Relaxed surfaces of BaY4Si5O17 (P21/m)

Miller indices refer to the conventional cell with roughly a = 5.6 Å, b = 20.0 Å, c = 6.9 Å, beta = 106.7°. A slab's termination, or an adsorbate's site, needn't be the most stable one. Unless it was free, the lattice is the bulk crystal's, which may come from another functional.

A (010) slab (2 Ba, 34 O, 10 Si and 8 Y atoms), relaxed in r2SCAN with the first 33 atoms held:
54
Lattice="5.5418 0 0 -1.9717 6.5927 0 0 0 36.8772" pbc="T T F"
O 4.711 2.437 12.905
O 0.622 4.635 13.106
Y 1.916 0.122 13.405
Si 0.294 3.248 13.852
O 1.631 2.318 13.977
O 3.555 5.834 13.999
O 3.378 0.388 15.09
O -0.451 3.421 15.283
Si 2.668 5.962 15.335
Y 3.12 2.517 15.771
O 2.114 4.529 15.863
O 0 0 16.54
O 1.456 2.064 17.216
Y 0.45 4.075 17.309
Si 0.902 0.63 17.744
O 4.021 3.172 17.797
O 0.192 6.205 17.989
O 0.015 0.759 19.08
O 1.939 4.275 19.103
Si 3.276 3.344 19.227
Y 1.654 6.471 19.674
O 2.948 1.958 19.974
O -1.141 4.156 20.175
Ba 0.736 2.048 21.488
Si -1.182 5.147 21.488
O 2.999 6.027 21.488
O 0.161 6.056 21.488
O -1.141 4.156 22.801
O 2.948 1.958 23.003
Y 1.654 6.471 23.302
Si 3.276 3.344 23.749
O 0.015 0.759 23.896
O 1.939 4.275 23.873
O 0.767 2.134 8.506
O 0.116 4.846 9.546
Si 0.361 3.241 9.638
Y 1.891 0.769 9.783
O 4.478 2.522 10.313
O 1.501 2.808 10.739
O 0.402 0.458 11.414
O 3.324 0.566 11.599
Si 4.673 1.481 11.57
Ba 2.944 4.527 11.709
O 0.384 6.429 25.082
Si 0.874 0.559 25.232
O 3.965 3.013 25.2
Y 0.162 4.292 25.862
O 3.709 5.839 25.912
O 1.117 1.89 26.141
Y 3.149 2.275 27.104
O 1.831 4.247 27.169
Si 2.973 5.415 27.344
O 4.289 0.237 27.808
O 4.181 4.303 27.763
